Relaxed structures from a DFT study of Ga on Al's site at the intrinsic stacking fault on (111) in AlAs (F-43m)

They can include metastable forms and reference structures, such as a clean host or a free molecule. Learned potentials proposed many of the starting structures, and made any amorphous part.

A guest at one site (Al95As96Ga), relaxed in r2SCAN:
192
Lattice="12.0466 -6.9551 0 0 13.9102 0 0 0 26.2534" pbc="T T T"
As 6.023 -3.478 2.445
As 10.039 -3.478 2.445
As 0 0 2.445
As 4.016 0 2.445
As 8.031 0 2.445
As 2.008 3.477 2.445
As 6.023 3.477 2.445
As 10.039 3.477 2.445
As 0 6.955 2.445
As 4.016 6.955 2.445
As 8.031 6.955 2.445
As 2.008 10.433 2.445
Al 8.031 -4.637 3.264
Al 2.008 -1.159 3.264
Al 6.023 -1.159 3.264
Al 10.039 -1.159 3.264
Al 0 2.318 3.264
Al 4.016 2.318 3.264
Al 8.031 2.318 3.264
Al 2.008 5.796 3.264
Al 6.023 5.796 3.264
Al 10.039 5.796 3.264
Al 0 9.273 3.264
Al 4.016 9.273 3.264
As 8.031 -4.637 5.724
As 2.008 -1.159 5.724
As 6.023 -1.159 5.724
As 10.039 -1.159 5.724
As 0 2.318 5.724
As 4.015 2.318 5.724
As 8.031 2.318 5.724
As 2.008 5.796 5.724
As 6.023 5.796 5.724
As 10.039 5.796 5.724
As 0 9.273 5.724
As 4.016 9.273 5.724
Al 10.039 -5.796 6.543
Al 4.016 -2.319 6.543
Al 8.031 -2.318 6.543
Al 2.008 1.159 6.543
Al 6.023 1.159 6.543
Al 10.039 1.159 6.543
Al 0 4.637 6.543
Al 4.016 4.637 6.543
Al 8.031 4.637 6.543
Al 2.008 8.114 6.543
Al 6.023 8.114 6.543
Al 0 11.592 6.543
As 10.039 -5.796 9.001
As 4.016 -2.318 9.001
As 8.031 -2.319 9.001
As 2.008 1.159 9.002
As 6.023 1.159 9.002
As 10.039 1.159 9.002
As 0 4.636 9.001
As 4.015 4.636 9.002
As 8.031 4.637 9.001
As 2.008 8.114 9.002
As 6.023 8.114 9.002
As 0 11.592 9.001
Al 6.023 -3.477 9.827
Al 10.039 -3.478 9.827
Al 0.002 0.001 9.827
Al 4.014 0.001 9.827
Al 8.031 0 9.827
Al 2.008 3.476 9.827
Al 6.023 3.477 9.827
Al 10.039 3.478 9.827
Al 0 6.955 9.827
Al 4.016 6.955 9.827
Al 8.032 6.955 9.827
Al 2.008 10.433 9.827
As 6.022 -3.476 12.294
As 10.038 -3.477 12.293
As 0 0 12.294
As 4.016 0 12.294
As 8.029 0 12.294
As 2.008 3.478 12.294
As 6.024 3.478 12.293
As 10.04 3.479 12.294
As 0 6.953 12.294
As 4.015 6.953 12.294
As 8.033 6.955 12.294
As 2.008 10.432 12.293
Al 10.04 -5.794 13.12
Al 4.013 -2.318 13.12
Al 8.03 -2.318 13.119
Ga 2.008 1.159 13.126
Al 6.022 1.161 13.12
Al 10.039 1.159 13.118
Al -0.001 4.634 13.12
Al 4.016 4.634 13.12
Al 8.032 4.637 13.119
Al 2.008 8.113 13.119
Al 6.023 8.114 13.118
Al 0.002 11.592 13.12
As 10.039 -5.795 15.586
As 4.015 -2.319 15.586
As 8.031 -2.318 15.586
As 2.008 1.159 15.592
As 6.024 1.16 15.586
As 10.039 1.159 15.585
As -0.001 4.637 15.586
As 4.017 4.637 15.586
As 8.031 4.637 15.586
As 2.008 8.114 15.586
As 6.023 8.114 15.585
As 0.001 11.591 15.586
Al 6.024 -3.478 16.404
Al 10.039 -3.477 16.405
Al 4.018 -0.001 16.403
Al 8.031 0 16.404
Al 2.008 3.48 16.403
Al 6.024 3.478 16.405
Al 10.039 3.477 16.404
Al 0 6.955 16.404
Al 4.016 6.955 16.404
Al 8.031 6.955 16.404
Al 12.045 6.954 16.403
Al 2.008 10.432 16.405
As 6.023 -3.478 18.863
As 10.039 -3.477 18.864
As 0.001 0 18.863
As 4.015 0 18.863
As 8.031 0 18.863
As 2.008 3.477 18.863
As 6.024 3.478 18.864
As 10.039 3.477 18.863
As 0 6.955 18.863
As 4.016 6.955 18.863
As 8.031 6.955 18.863
As 2.008 10.432 18.864
Al 8.031 -4.637 19.682
Al 2.008 -1.159 19.682
Al 6.023 -1.159 19.682
Al 10.039 -1.159 19.682
Al 0 2.318 19.682
Al 4.016 2.318 19.682
Al 8.031 2.318 19.682
Al 2.008 5.796 19.682
Al 6.024 5.796 19.682
Al 10.039 5.796 19.682
Al 0 9.273 19.682
Al 4.016 9.273 19.682
As 8.031 -4.637 22.142
As 2.008 -1.159 22.141
As 6.023 -1.159 22.141
As 10.039 -1.159 22.142
As 0 2.318 22.141
As 4.016 2.318 22.142
As 8.031 2.318 22.142
As 2.008 5.796 22.141
As 6.023 5.796 22.142
As 10.039 5.796 22.141
As 0 9.273 22.142
As 4.016 9.273 22.142
Al 10.039 -5.796 22.961
Al 4.016 -2.318 22.961
Al 8.031 -2.318 22.961
Al 2.008 1.159 22.961
Al 6.023 1.159 22.961
Al 10.039 1.159 22.961
Al 0 4.637 22.961
Al 4.016 4.637 22.961
Al 8.031 4.637 22.961
Al 2.008 8.114 22.961
Al 6.023 8.114 22.961
Al 0 11.592 22.961
As 10.039 -5.796 25.42
As 4.016 -2.318 25.42
As 8.031 -2.318 25.42
As 2.008 1.159 25.42
As 6.023 1.159 25.42
As 10.039 1.159 25.42
As 0 4.637 25.42
As 4.016 4.637 25.42
As 8.031 4.637 25.42
As 2.008 8.114 25.42
As 6.023 8.114 25.42
As 0 11.592 25.42
Al 6.023 -3.478 26.239
Al 10.039 -3.478 26.239
Al 0 0 26.239
Al 4.016 0 26.239
Al 8.031 0 26.239
Al 2.008 3.478 26.239
Al 6.023 3.478 26.239
Al 10.039 3.478 26.239
Al 0 6.955 26.239
Al 4.016 6.955 26.239
Al 8.031 6.955 26.239
Al 2.008 10.433 26.239

A guest at one site (Al95As96Ga), relaxed in r2SCAN:
192
Lattice="12.0466 -6.9551 0 0 13.9102 0 0 0 26.2534" pbc="T T T"
As 6.024 -3.478 2.446
As 10.039 -3.478 2.446
As 0 0 2.445
As 4.016 0 2.446
As 8.031 0 2.446
As 2.008 3.477 2.446
As 6.023 3.477 2.446
As 10.039 3.477 2.446
As 0 6.955 2.446
As 4.016 6.955 2.446
As 8.031 6.955 2.446
As 2.008 10.432 2.446
Al 8.032 -4.637 3.265
Al 2.008 -1.159 3.264
Al 6.024 -1.159 3.265
Al 10.039 -1.159 3.265
Al 0 2.318 3.264
Al 4.016 2.318 3.265
Al 8.031 2.318 3.265
Al 2.008 5.796 3.265
Al 6.024 5.796 3.265
Al 10.039 5.796 3.264
Al 0 9.274 3.265
Al 4.016 9.273 3.265
As 8.032 -4.637 5.725
As 2.008 -1.159 5.724
As 6.024 -1.159 5.724
As 10.039 -1.159 5.724
As 0 2.318 5.724
As 4.015 2.318 5.725
As 8.031 2.318 5.724
As 2.008 5.796 5.724
As 6.023 5.796 5.725
As 10.039 5.796 5.724
As 0 9.274 5.725
As 4.016 9.273 5.724
Al 10.041 -5.797 6.543
Al 4.016 -2.319 6.543
Al 8.032 -2.319 6.543
Al 2.006 1.158 6.543
Al 6.024 1.159 6.543
Al 10.039 1.159 6.543
Al 0 4.637 6.543
Al 4.016 4.636 6.543
Al 8.031 4.637 6.543
Al 2.008 8.114 6.543
Al 6.024 8.114 6.543
Al 0 11.594 6.543
As 10.037 -5.795 9.001
As 4.017 -2.319 9.002
As 8.032 -2.319 9.002
As 2.01 1.16 9.001
As 6.023 1.159 9.002
As 10.039 1.16 9.002
As 0 4.637 9.002
As 4.015 4.636 9.002
As 8.031 4.636 9.002
As 2.008 8.115 9.002
As 6.025 8.114 9.002
As 0 11.589 9.001
Al 6.024 -3.478 9.828
Al 10.041 -3.478 9.829
Ga 0 0 9.826
Al 4.015 -0.002 9.829
Al 8.032 0 9.827
Al 2.006 3.478 9.829
Al 6.023 3.477 9.828
Al 10.038 3.479 9.829
Al 0 6.956 9.828
Al 4.016 6.955 9.827
Al 8.032 6.953 9.829
Al 2.009 10.434 9.829
As 6.024 -3.478 12.294
As 10.04 -3.477 12.294
As 0 0 12.295
As 4.016 -0.001 12.294
As 8.031 0 12.294
As 2.008 3.478 12.295
As 6.023 3.477 12.294
As 10.038 3.477 12.294
As 0 6.955 12.294
As 4.016 6.955 12.294
As 8.031 6.954 12.294
As 2.009 10.433 12.294
Al 10.038 -5.796 13.117
Al 4.016 -2.319 13.12
Al 8.031 -2.319 13.119
Al 2.008 1.159 13.117
Al 6.024 1.159 13.119
Al 10.039 1.159 13.119
Al 0 4.637 13.12
Al 4.016 4.637 13.119
Al 8.031 4.636 13.12
Al 2.008 8.114 13.119
Al 6.023 8.114 13.119
Al 0 11.591 13.117
As 10.04 -5.796 15.585
As 4.016 -2.319 15.587
As 8.032 -2.319 15.586
As 2.008 1.159 15.585
As 6.024 1.159 15.586
As 10.039 1.159 15.586
As 0 4.637 15.587
As 4.016 4.637 15.586
As 8.031 4.636 15.587
As 2.008 8.114 15.586
As 6.024 8.114 15.586
As 0 11.592 15.585
Al 6.024 -3.478 16.405
Al 10.039 -3.478 16.404
Al 0 0 16.404
Al 4.016 0 16.404
Al 8.032 0 16.405
Al 2.008 3.477 16.404
Al 6.024 3.477 16.405
Al 10.04 3.478 16.404
Al 0 6.955 16.405
Al 4.016 6.955 16.405
Al 8.032 6.955 16.404
Al 2.008 10.433 16.404
As 6.024 -3.478 18.864
As 10.039 -3.478 18.863
As 0 0 18.863
As 4.016 0 18.863
As 8.031 0 18.863
As 2.008 3.477 18.863
As 6.024 3.477 18.864
As 10.039 3.477 18.863
As 0 6.955 18.864
As 4.016 6.955 18.863
As 8.032 6.955 18.863
As 2.008 10.433 18.863
Al 8.032 -4.637 19.682
Al 2.008 -1.159 19.682
Al 6.024 -1.159 19.682
Al 10.039 -1.159 19.682
Al 0 2.318 19.682
Al 4.016 2.318 19.683
Al 8.032 2.318 19.682
Al 2.008 5.796 19.682
Al 6.024 5.796 19.682
Al 10.039 5.796 19.682
Al 0 9.273 19.682
Al 4.016 9.273 19.682
As 8.031 -4.637 22.142
As 2.008 -1.159 22.142
As 6.024 -1.159 22.142
As 10.039 -1.159 22.142
As 0 2.318 22.142
As 4.016 2.318 22.142
As 8.032 2.318 22.142
As 2.008 5.796 22.142
As 6.024 5.796 22.142
As 10.039 5.796 22.142
As 0 9.273 22.142
As 4.016 9.273 22.142
Al 10.039 -5.796 22.961
Al 4.016 -2.318 22.961
Al 8.031 -2.318 22.961
Al 2.008 1.159 22.961
Al 6.024 1.159 22.961
Al 10.039 1.159 22.961
Al 0 4.637 22.961
Al 4.016 4.637 22.961
Al 8.032 4.637 22.961
Al 2.008 8.114 22.961
Al 6.024 8.114 22.961
Al 0 11.592 22.961
As 10.039 -5.796 25.42
As 4.016 -2.319 25.421
As 8.031 -2.319 25.42
As 2.008 1.159 25.42
As 6.024 1.159 25.42
As 10.039 1.159 25.42
As 0 4.637 25.421
As 4.016 4.637 25.42
As 8.031 4.637 25.421
As 2.008 8.114 25.42
As 6.024 8.114 25.42
As 0 11.592 25.42
Al 6.024 -3.478 26.24
Al 10.039 -3.478 26.24
Al 0 0 26.239
Al 4.016 0 26.24
Al 8.032 0 26.24
Al 2.008 3.477 26.24
Al 6.024 3.477 26.24
Al 10.039 3.477 26.24
Al 0 6.955 26.24
Al 4.016 6.955 26.24
Al 8.031 6.955 26.24
Al 2.008 10.432 26.24

A guest at one site (Al95As96Ga), relaxed in r2SCAN:
192
Lattice="12.0466 -6.9551 0 0 13.9102 0 0 0 26.2534" pbc="T T T"
As 6.024 -3.478 2.445
As 10.039 -3.478 2.445
As 0 0 2.445
As 4.016 0 2.445
As 8.031 0 2.445
As 2.008 3.477 2.445
As 6.024 3.477 2.445
As 10.039 3.477 2.445
As 0 6.955 2.445
As 4.016 6.955 2.445
As 8.031 6.955 2.445
As 2.008 10.433 2.445
Al 8.032 -4.637 3.265
Al 2.008 -1.159 3.265
Al 6.024 -1.159 3.265
Al 10.039 -1.159 3.265
Al 0 2.318 3.265
Al 4.016 2.318 3.265
Al 8.032 2.318 3.265
Al 2.008 5.796 3.265
Al 6.024 5.796 3.265
Al 10.039 5.796 3.265
Al 0 9.273 3.265
Al 4.016 9.273 3.265
As 8.032 -4.637 5.724
As 2.008 -1.159 5.724
As 6.024 -1.159 5.724
As 10.039 -1.159 5.724
As 0 2.318 5.724
As 4.016 2.318 5.724
As 8.032 2.318 5.724
As 2.008 5.796 5.724
As 6.024 5.796 5.724
As 10.039 5.796 5.724
As 0 9.273 5.724
As 4.016 9.273 5.724
Al 10.039 -5.796 6.543
Al 4.016 -2.319 6.543
Al 8.032 -2.319 6.543
Al 2.008 1.159 6.543
Al 6.024 1.159 6.543
Al 10.039 1.159 6.543
Al 0 4.637 6.543
Al 4.016 4.637 6.543
Al 8.032 4.637 6.543
Al 2.008 8.114 6.543
Al 6.024 8.114 6.543
Al 0.001 11.592 6.543
As 10.039 -5.796 9.002
As 4.016 -2.319 9.002
As 8.032 -2.319 9.002
As 2.008 1.159 9.002
As 6.024 1.159 9.002
As 10.039 1.159 9.002
As 0 4.637 9.002
As 4.016 4.637 9.002
As 8.032 4.637 9.002
As 2.008 8.114 9.002
As 6.024 8.114 9.002
As 0 11.592 9.002
Al 6.024 -3.478 9.827
Al 10.039 -3.478 9.827
Al 0.001 0 9.827
Al 4.016 0 9.827
Al 8.032 0 9.827
Al 2.008 3.477 9.827
Al 6.024 3.477 9.827
Al 10.039 3.477 9.827
Al 0 6.955 9.827
Al 4.016 6.955 9.827
Al 8.032 6.955 9.827
Al 2.008 10.432 9.827
As 6.024 -3.478 12.294
As 10.039 -3.478 12.294
As 0 0 12.294
As 4.016 0 12.294
As 8.031 0 12.294
As 2.008 3.477 12.294
As 6.024 3.477 12.294
As 10.04 3.478 12.294
As 0 6.955 12.294
As 4.016 6.955 12.294
As 8.032 6.955 12.294
As 2.008 10.433 12.294
Al 10.041 -5.797 13.119
Al 4.016 -2.319 13.119
Al 8.032 -2.319 13.119
Al 2.007 1.158 13.119
Al 6.023 1.159 13.119
Al 10.039 1.159 13.119
Al 0 4.636 13.119
Al 4.016 4.636 13.119
Al 8.031 4.637 13.119
Al 2.008 8.114 13.119
Al 6.024 8.114 13.119
Al 0 11.593 13.119
As 10.04 -5.796 15.586
As 4.017 -2.319 15.585
As 8.033 -2.32 15.586
As 2.008 1.159 15.586
As 6.022 1.159 15.586
As 10.04 1.161 15.586
As 0 4.638 15.585
As 4.015 4.635 15.586
As 8.031 4.636 15.586
As 2.008 8.116 15.586
As 6.025 8.114 15.586
As 0 11.592 15.586
Al 6.025 -3.478 16.404
Al 10.042 -3.478 16.405
Ga 0.001 0 16.412
Al 4.014 -0.002 16.405
Al 8.032 0 16.404
Al 2.006 3.477 16.405
Al 6.023 3.477 16.404
Al 10.039 3.48 16.405
Al 0 6.956 16.404
Al 4.016 6.955 16.404
Al 8.033 6.953 16.405
Al 2.009 10.435 16.405
As 6.024 -3.478 18.863
As 10.039 -3.477 18.864
As 0 0 18.871
As 4.016 0 18.863
As 8.031 0 18.863
As 2.008 3.478 18.863
As 6.023 3.477 18.863
As 10.039 3.477 18.863
As 0 6.955 18.863
As 4.016 6.955 18.863
As 8.031 6.955 18.864
As 2.009 10.432 18.863
Al 8.032 -4.637 19.682
Al 2.01 -1.16 19.682
Al 6.024 -1.16 19.682
Al 10.039 -1.159 19.682
Al 0.001 2.32 19.682
Al 4.016 2.318 19.682
Al 8.031 2.318 19.682
Al 2.008 5.796 19.682
Al 6.023 5.795 19.682
Al 10.037 5.795 19.682
Al 0.001 9.274 19.682
Al 4.017 9.273 19.682
As 8.032 -4.637 22.142
As 2.008 -1.159 22.142
As 6.024 -1.159 22.142
As 10.039 -1.159 22.142
As 0 2.318 22.142
As 4.016 2.318 22.142
As 8.031 2.318 22.142
As 2.008 5.796 22.142
As 6.024 5.796 22.142
As 10.04 5.796 22.142
As 0 9.273 22.142
As 4.016 9.273 22.142
Al 10.039 -5.796 22.961
Al 4.016 -2.318 22.961
Al 8.032 -2.319 22.961
Al 2.008 1.159 22.961
Al 6.024 1.159 22.961
Al 10.039 1.159 22.961
Al 0 4.637 22.961
Al 4.016 4.637 22.961
Al 8.032 4.637 22.961
Al 2.008 8.114 22.961
Al 6.024 8.114 22.961
Al 0 11.592 22.961
As 10.039 -5.796 25.42
As 4.016 -2.319 25.42
As 8.032 -2.319 25.42
As 2.008 1.159 25.42
As 6.024 1.159 25.42
As 10.039 1.159 25.42
As 0 4.637 25.42
As 4.016 4.637 25.42
As 8.031 4.637 25.42
As 2.008 8.114 25.42
As 6.024 8.114 25.42
As 0 11.592 25.42
Al 6.024 -3.478 26.239
Al 10.039 -3.478 26.239
Al 0 0 26.239
Al 4.016 0 26.239
Al 8.032 0 26.239
Al 2.008 3.477 26.239
Al 6.024 3.477 26.239
Al 10.039 3.477 26.239
Al 0 6.955 26.239
Al 4.016 6.955 26.239
Al 8.032 6.955 26.239
Al 2.008 10.433 26.239

A guest at one site (Al95As96Ga), relaxed in r2SCAN:
192
Lattice="12.0466 -6.9551 0 0 13.9102 0 0 0 26.2534" pbc="T T T"
As 6.024 -3.478 2.445
As 10.039 -3.478 2.445
As 0.001 0 2.444
As 4.015 0 2.444
As 8.032 0 2.445
As 2.008 3.477 2.444
As 6.024 3.478 2.445
As 10.039 3.478 2.445
As 0 6.955 2.445
As 4.016 6.955 2.445
As 8.032 6.955 2.445
As 2.008 10.433 2.445
Al 8.032 -4.637 3.265
Al 2.008 -1.159 3.264
Al 6.024 -1.159 3.264
Al 10.039 -1.159 3.265
Al 0.001 2.318 3.264
Al 4.016 2.318 3.264
Al 8.032 2.318 3.265
Al 2.008 5.796 3.264
Al 6.024 5.796 3.265
Al 10.04 5.796 3.264
Al 0.001 9.274 3.265
Al 4.016 9.274 3.265
As 8.032 -4.637 5.724
As 2.008 -1.159 5.724
As 6.024 -1.159 5.724
As 10.039 -1.159 5.724
As 0.001 2.318 5.724
As 4.016 2.318 5.724
As 8.032 2.318 5.724
As 2.008 5.796 5.724
As 6.024 5.796 5.724
As 10.04 5.796 5.724
As 0 9.274 5.724
As 4.016 9.273 5.724
Al 10.039 -5.796 6.543
Al 4.016 -2.318 6.543
Al 8.032 -2.318 6.543
Al 2.008 1.159 6.543
Al 6.024 1.159 6.543
Al 10.039 1.159 6.543
Al 0.001 4.637 6.543
Al 4.016 4.637 6.543
Al 8.032 4.637 6.543
Al 2.008 8.114 6.543
Al 6.024 8.114 6.543
Al 0.001 11.592 6.543
As 10.039 -5.796 9.002
As 4.016 -2.318 9.002
As 8.032 -2.318 9.001
As 2.008 1.159 9.002
As 6.024 1.159 9.002
As 10.039 1.159 9.002
As 0 4.637 9.002
As 4.016 4.637 9.002
As 8.032 4.637 9.002
As 2.008 8.114 9.002
As 6.024 8.114 9.002
As 0 11.592 9.002
Al 6.024 -3.478 9.827
Al 10.039 -3.477 9.827
Al 0.001 0 9.827
Al 4.016 0 9.827
Al 8.032 0 9.827
Al 2.008 3.478 9.827
Al 6.024 3.478 9.827
Al 10.039 3.478 9.827
Al 0.001 6.955 9.827
Al 4.016 6.955 9.827
Al 8.032 6.955 9.827
Al 2.008 10.433 9.827
As 6.024 -3.478 12.294
As 10.039 -3.478 12.294
As 0 0 12.294
As 4.016 0 12.294
As 8.031 0 12.294
As 2.008 3.478 12.294
As 6.024 3.477 12.294
As 10.039 3.478 12.294
As 0 6.955 12.294
As 4.016 6.955 12.294
As 8.031 6.955 12.294
As 2.008 10.433 12.294
Al 10.039 -5.796 13.119
Al 4.016 -2.319 13.119
Al 8.031 -2.319 13.119
Al 2.008 1.159 13.119
Al 6.024 1.159 13.119
Al 10.039 1.159 13.119
Al 0 4.637 13.119
Al 4.016 4.637 13.119
Al 8.031 4.637 13.119
Al 2.008 8.114 13.119
Al 6.024 8.114 13.119
Al 0 11.592 13.119
As 10.039 -5.796 15.586
As 4.016 -2.319 15.586
As 8.032 -2.319 15.586
As 2.008 1.159 15.586
As 6.024 1.159 15.586
As 10.039 1.159 15.586
As 0 4.637 15.586
As 4.016 4.637 15.586
As 8.031 4.637 15.586
As 2.008 8.115 15.586
As 6.024 8.114 15.586
As 0 11.592 15.586
Al 6.024 -3.478 16.404
Al 10.04 -3.478 16.405
Al 0.001 0 16.404
Al 4.016 0 16.404
Al 8.032 0 16.404
Al 2.008 3.478 16.404
Al 6.024 3.477 16.405
Al 10.039 3.478 16.404
Al 0.001 6.955 16.404
Al 4.016 6.955 16.404
Al 8.032 6.955 16.404
Al 2.008 10.433 16.405
As 6.024 -3.478 18.863
As 10.04 -3.478 18.864
As 0 0 18.863
As 4.016 0 18.863
As 8.032 0 18.863
As 2.008 3.478 18.863
As 6.023 3.477 18.864
As 10.039 3.477 18.863
As 0 6.955 18.863
As 4.016 6.955 18.863
As 8.031 6.955 18.863
As 2.008 10.433 18.864
Al 8.032 -4.637 19.682
Al 2.008 -1.157 19.682
Al 6.024 -1.159 19.682
Al 10.04 -1.159 19.682
Al 0.002 2.317 19.682
Al 4.014 2.317 19.682
Al 8.031 2.318 19.682
Al 2.008 5.796 19.682
Al 6.024 5.796 19.682
Al 10.039 5.796 19.682
Al 0 9.274 19.682
Al 4.016 9.274 19.682
As 8.033 -4.637 22.142
As 12.045 -4.636 22.141
As 6.024 -1.16 22.142
As 10.04 -1.16 22.142
As 4.018 2.319 22.141
As 8.03 2.318 22.142
As 2.008 5.797 22.142
As 6.023 5.795 22.142
As 10.039 5.796 22.142
As 0.001 9.274 22.142
As 4.016 9.275 22.142
As 2.008 12.749 22.141
Al 10.04 -5.798 22.962
Al 4.017 -2.317 22.962
Al 8.032 -2.319 22.961
Ga 2.008 1.159 22.961
Al 6.023 1.158 22.962
Al 10.039 1.159 22.96
Al 0.002 4.637 22.962
Al 4.014 4.637 22.962
Al 8.031 4.636 22.961
Al 2.008 8.115 22.961
Al 6.024 8.114 22.96
Al -0.001 11.593 22.962
As 10.039 -5.796 25.42
As 4.016 -2.319 25.42
As 8.032 -2.319 25.42
As 2.008 1.159 25.422
As 6.024 1.159 25.42
As 10.039 1.159 25.42
As 0 4.637 25.42
As 4.016 4.637 25.42
As 8.031 4.637 25.42
As 2.008 8.115 25.42
As 6.024 8.114 25.42
As 0 11.591 25.42
Al 6.024 -3.478 26.239
Al 10.04 -3.478 26.239
Al 0 0 26.237
Al 4.017 0 26.237
Al 8.032 0 26.239
Al 2.008 3.478 26.237
Al 6.024 3.477 26.239
Al 10.039 3.477 26.239
Al 0.001 6.956 26.239
Al 4.016 6.956 26.239
Al 8.031 6.955 26.239
Al 2.008 10.433 26.239

A guest at one site (Al95As96Ga), relaxed in r2SCAN:
192
Lattice="12.0466 -6.9551 0 0 13.9102 0 0 0 26.2534" pbc="T T T"
As 6.024 -3.477 2.446
As 10.039 -3.476 2.446
As 0 0.001 2.448
As 4.016 0 2.446
As 8.031 0.001 2.445
As 2.008 3.479 2.446
As 6.023 3.478 2.446
As 10.038 3.478 2.446
As 0 6.956 2.446
As 4.015 6.956 2.445
As 8.031 6.956 2.446
As 2.008 10.433 2.446
Al 8.031 -4.636 3.265
Al 2.009 -1.159 3.263
Al 6.024 -1.159 3.265
Al 10.039 -1.158 3.265
Al 0 2.32 3.263
Al 4.015 2.319 3.265
Al 8.031 2.319 3.265
Al 2.008 5.797 3.265
Al 6.023 5.796 3.265
Al 10.038 5.796 3.263
Al 0 9.274 3.265
Al 4.016 9.274 3.265
As 8.031 -4.636 5.724
As 2.007 -1.158 5.723
As 6.023 -1.159 5.724
As 10.039 -1.159 5.724
As 0 2.318 5.723
As 4.015 2.319 5.724
As 8.031 2.319 5.724
As 2.008 5.797 5.724
As 6.023 5.797 5.724
As 10.04 5.797 5.723
As 0 9.274 5.724
As 4.016 9.274 5.724
Al 10.039 -5.795 6.543
Al 4.015 -2.318 6.543
Al 8.031 -2.318 6.543
Al 2.008 1.16 6.543
Al 6.023 1.16 6.543
Al 10.039 1.16 6.543
Al 0 4.637 6.543
Al 4.016 4.637 6.543
Al 8.032 4.638 6.543
Al 2.008 8.115 6.543
Al 6.023 8.115 6.543
Al 0 11.593 6.543
As 10.039 -5.795 9.002
As 4.015 -2.318 9.002
As 8.031 -2.318 9.002
As 2.008 1.16 9.002
As 6.023 1.16 9.002
As 10.039 1.16 9.002
As 0 4.637 9.002
As 4.015 4.637 9.002
As 8.031 4.637 9.002
As 2.008 8.115 9.002
As 6.023 8.115 9.002
As 0 11.593 9.002
Al 6.023 -3.477 9.827
Al 10.039 -3.477 9.827
Al 0 0.001 9.827
Al 4.016 0.001 9.828
Al 8.031 0.001 9.828
Al 2.008 3.478 9.827
Al 6.023 3.478 9.827
Al 10.039 3.478 9.828
Al 0 6.956 9.827
Al 4.016 6.956 9.828
Al 8.031 6.956 9.827
Al 2.008 10.433 9.828
As 6.023 -3.477 12.294
As 10.039 -3.477 12.294
As 0 0.001 12.294
As 4.015 0.001 12.294
As 8.031 0.001 12.294
As 2.008 3.478 12.294
As 6.023 3.478 12.294
As 10.039 3.478 12.294
As 0 6.956 12.294
As 4.015 6.956 12.294
As 8.031 6.956 12.294
As 2.008 10.433 12.294
Al 10.039 -5.795 13.119
Al 4.015 -2.318 13.119
Al 8.031 -2.318 13.119
Al 2.008 1.16 13.119
Al 6.023 1.16 13.119
Al 10.039 1.16 13.119
Al 0 4.637 13.119
Al 4.015 4.637 13.119
Al 8.031 4.637 13.119
Al 2.007 8.115 13.119
Al 6.023 8.115 13.119
Al 0 11.592 13.119
As 10.039 -5.795 15.586
As 4.015 -2.318 15.586
As 8.031 -2.318 15.586
As 2.008 1.16 15.586
As 6.023 1.16 15.586
As 10.039 1.16 15.586
As 0 4.638 15.586
As 4.015 4.637 15.586
As 8.031 4.637 15.586
As 2.008 8.115 15.586
As 6.023 8.115 15.586
As 0 11.593 15.586
Al 6.023 -3.477 16.405
Al 10.039 -3.477 16.404
Al 0 0.001 16.404
Al 4.016 0.001 16.405
Al 8.031 0.001 16.405
Al 2.008 3.478 16.405
Al 6.023 3.478 16.405
Al 10.039 3.478 16.405
Al 0 6.956 16.405
Al 4.016 6.956 16.405
Al 8.031 6.956 16.404
Al 2.008 10.433 16.405
As 6.023 -3.477 18.864
As 10.039 -3.477 18.863
As 0 0.001 18.863
As 4.015 0.001 18.864
As 8.031 0.001 18.863
As 2.008 3.478 18.863
As 6.023 3.478 18.864
As 10.039 3.478 18.864
As 0 6.956 18.864
As 4.015 6.956 18.863
As 8.031 6.956 18.863
As 2.008 10.433 18.864
Al 8.031 -4.636 19.683
Al 2.008 -1.158 19.682
Al 6.023 -1.159 19.683
Al 10.039 -1.158 19.683
Al 0 2.319 19.682
Al 4.015 2.319 19.683
Al 8.031 2.319 19.683
Al 2.008 5.797 19.683
Al 6.023 5.797 19.683
Al 10.039 5.797 19.682
Al 0 9.274 19.683
Al 4.016 9.274 19.683
As 8.032 -4.636 22.143
As 2.008 -1.159 22.141
As 6.023 -1.159 22.142
As 10.039 -1.158 22.142
As 0 2.319 22.141
As 4.015 2.319 22.143
As 8.031 2.319 22.142
As 2.008 5.797 22.142
As 6.023 5.797 22.142
As 10.039 5.796 22.141
As 0 9.275 22.143
As 4.016 9.274 22.142
Al 10.041 -5.796 22.961
Al 4.016 -2.318 22.961
Al 8.031 -2.318 22.961
Al 2.006 1.159 22.961
Al 6.023 1.16 22.961
Al 10.039 1.16 22.961
Al 0 4.638 22.961
Al 4.015 4.637 22.961
Al 8.031 4.637 22.961
Al 2.008 8.115 22.961
Al 6.023 8.115 22.961
Al 0 11.595 22.961
As 10.037 -5.794 25.42
As 4.016 -2.318 25.42
As 8.032 -2.319 25.42
As 2.009 1.161 25.42
As 6.022 1.16 25.42
As 10.039 1.161 25.42
As 0 4.638 25.42
As 4.015 4.637 25.42
As 8.03 4.637 25.42
As 2.007 8.116 25.42
As 6.024 8.115 25.42
As 0 11.59 25.42
Al 6.024 -3.477 26.24
Al 10.041 -3.477 26.241
Ga 0 0.001 26.239
Al 4.015 -0.001 26.241
Al 8.031 0.001 26.239
Al 2.006 3.478 26.241
Al 6.023 3.478 26.24
Al 10.038 3.48 26.241
Al 0 6.956 26.24
Al 4.016 6.956 26.239
Al 8.032 6.954 26.241
Al 2.009 10.435 26.241
